Relaxed surfaces of TiNb2 (P-3m1)

Miller indices refer to the conventional cell with roughly a = 4.6 Å, c = 11.4 Å. A slab's termination, or an adsorbate's site, needn't be the most stable one. Unless it was free, the lattice is the bulk crystal's, which may come from another functional.

A (0001) slab (8 Nb and 4 Ti atoms), relaxed in r2SCAN+rVV10:
12
Lattice="4.5687 0 0 -2.2843 3.9566 0 0 0 25.5213" pbc="T T F"
Ti 2.284 1.319 7.582
Ti 0 0 8.493
Nb 0 2.638 9.265
Nb 2.284 1.319 10.287
Nb 0 0 11.319
Nb 0 2.638 12.271
Nb 2.284 1.319 13.25
Nb 0 0 14.201
Nb 0 2.638 15.234
Nb 2.284 1.319 16.256
Ti 0 0 17.027
Ti 0 2.638 17.939

A (01-13) slab (32 Nb and 16 Ti atoms), relaxed in r2SCAN+rVV10 with the first 18 atoms held:
48
Lattice="4.5687 0 0 -2.2843 16.6628 0 0 0 25.6407" pbc="T T F"
Nb 0 14.04 10.827
Ti 2.284 15.661 11.061
Ti 2.284 0.605 11.309
Ti 0 2.213 11.555
Ti 2.284 3.821 11.803
Nb 0 5.442 12.037
Nb 2.284 7.064 12.27
Nb 0 8.703 12.486
Nb 2.284 10.346 12.697
Nb 0 11.954 12.944
Nb 2.284 13.597 13.155
Nb 0 15.236 13.371
Nb 0 0.195 13.604
Ti 2.284 1.816 13.837
Ti 0 3.424 14.085
Ti 2.284 5.032 14.332
Ti 0 6.639 14.58
Nb 2.284 8.26 14.814
Nb 0 6.258 7.725
Nb 2.284 7.866 7.725
Nb 0 9.379 7.929
Nb 2.284 11.035 8.2
Ti 0 12.659 8.366
Ti 2.284 14.257 8.679
Ti 0 16.021 8.853
Ti 0 0.976 9.107
Nb 2.284 2.601 9.33
Nb 0 4.142 9.554
Nb 2.284 5.772 9.648
Nb 0 7.453 10.003
Nb 2.284 9.069 10.196
Nb 0 10.715 10.376
Nb 2.284 12.367 10.581
Nb 0 9.933 15.059
Nb 2.284 11.585 15.265
Nb 0 13.231 15.444
Nb 2.284 14.847 15.638
Nb 0 16.528 15.993
Nb 0 1.496 16.087
Nb 2.284 3.035 16.314
Ti 0 4.66 16.533
Ti 2.284 6.278 16.787
Ti 0 8.043 16.961
Ti 2.284 9.641 17.274
Nb 0 11.266 17.441
Nb 2.284 12.921 17.712
Nb 0 14.434 17.916
Nb 2.284 16.043 17.916

A (10-12) slab (32 Nb and 16 Ti atoms), relaxed in r2SCAN+rVV10 with the first 24 atoms held:
48
Lattice="4.5687 0 0 0 14.1201 0 0 0 26.2933" pbc="T T F"
Nb 0 1.492 10.695
Nb 2.284 3.85 10.699
Nb 0 6.22 10.71
Ti 2.284 8.552 10.695
Ti 0 10.868 10.67
Nb 2.284 13.217 10.667
Nb 2.284 1.542 12.321
Nb 0 3.937 12.349
Ti 2.284 6.285 12.346
Ti 0 8.602 12.321
Nb 2.284 10.933 12.306
Nb 0 13.303 12.318
Ti 2.284 8.65 13.947
Nb 0 10.999 13.944
Nb 0 1.633 13.976
Nb 2.284 4.003 13.987
Ti 0 6.334 13.972
Nb 2.284 13.394 13.972
Nb 2.284 1.719 15.626
Ti 0 4.068 15.623
Ti 2.284 6.384 15.598
Nb 0 8.716 15.583
Nb 2.284 11.086 15.595
Nb 0 13.444 15.598
Ti 0 10.806 7.428
Ti 2.284 13.163 7.53
Nb 0 1.372 7.6
Nb 2.284 3.811 7.627
Nb 0 6.225 7.625
Nb 2.284 8.52 7.569
Nb 2.284 1.429 9.041
Ti 2.284 10.806 9.035
Nb 0 13.134 8.98
Nb 0 3.818 9.051
Nb 2.284 6.22 9.078
Ti 0 8.592 9.073
Ti 0 6.344 17.221
Nb 2.284 8.716 17.216
Nb 0 11.117 17.242
Nb 0 1.802 17.313
Ti 2.284 4.13 17.258
Nb 2.284 13.507 17.252
Nb 2.284 6.415 18.724
Nb 0 8.71 18.669
Nb 2.284 11.125 18.667
Nb 0 13.563 18.694
Ti 2.284 1.772 18.763
Ti 0 4.129 18.865

A (11-21) slab (40 Nb and 20 Ti atoms, net moment 0.5 μB), relaxed in r2SCAN+rVV10 with the first 22 atoms held:
60
Lattice="7.9132 0 0 3.9566 11.9154 0 0 0 25.8075" pbc="T T F"
Nb 5.275 5.331 10.936
Nb 7.913 6.315 11.128
Nb 2.638 7.293 11.319
Nb 5.275 8.247 11.505
Ti 7.913 9.2 11.692
Ti 10.551 10.134 11.874
Ti 5.275 11.069 12.057
Ti 3.957 0.087 12.239
Nb 6.594 1.041 12.425
Nb 1.319 1.995 12.612
Nb 3.957 2.973 12.803
Nb 6.594 3.957 12.995
Nb 9.232 4.893 13.178
Nb 3.957 5.877 13.37
Nb 6.594 6.855 13.561
Nb 9.232 7.809 13.747
Ti 3.957 8.762 13.934
Ti 6.594 9.696 14.116
Ti 9.232 10.631 14.299
Ti 3.957 11.565 14.481
Nb 2.638 0.603 14.667
Nb 5.275 1.557 14.854
Ti 1.219 0.371 7.629
Ti 10.411 11.093 7.653
Ti 4.028 1.109 7.861
Nb 6.642 2.009 8.024
Nb 1.357 2.987 8.256
Nb 4.018 3.949 8.398
Nb 6.573 4.865 8.574
Nb 9.237 5.783 8.752
Nb 3.947 6.741 8.923
Nb 6.574 7.639 9.126
Nb 9.198 8.602 9.275
Ti 3.951 9.628 9.468
Ti 6.67 10.578 9.524
Ti 9.274 11.543 9.857
Ti 7.989 0.551 9.966
Nb 2.721 1.47 10.147
Nb 5.328 2.463 10.381
Nb 7.947 3.43 10.581
Nb 2.671 4.414 10.754
Nb 7.885 2.522 15.018
Nb 2.617 3.498 15.224
Nb 5.233 4.44 15.417
Nb 7.848 5.401 15.576
Nb 2.574 6.367 15.778
Nb 5.204 7.36 15.992
Ti 7.829 8.231 16.213
Ti 10.459 9.211 16.382
Ti 5.211 10.2 16.559
Ti 7.952 11.239 16.696
Nb 6.63 0.278 16.889
Nb 1.273 1.187 16.987
Nb 3.954 2.159 17.209
Nb 6.528 3.056 17.43
Nb 9.169 3.982 17.591
Nb 3.896 4.952 17.791
Nb 6.508 5.854 17.859
Nb 9.198 6.668 18.071
Ti 3.851 7.722 18.226
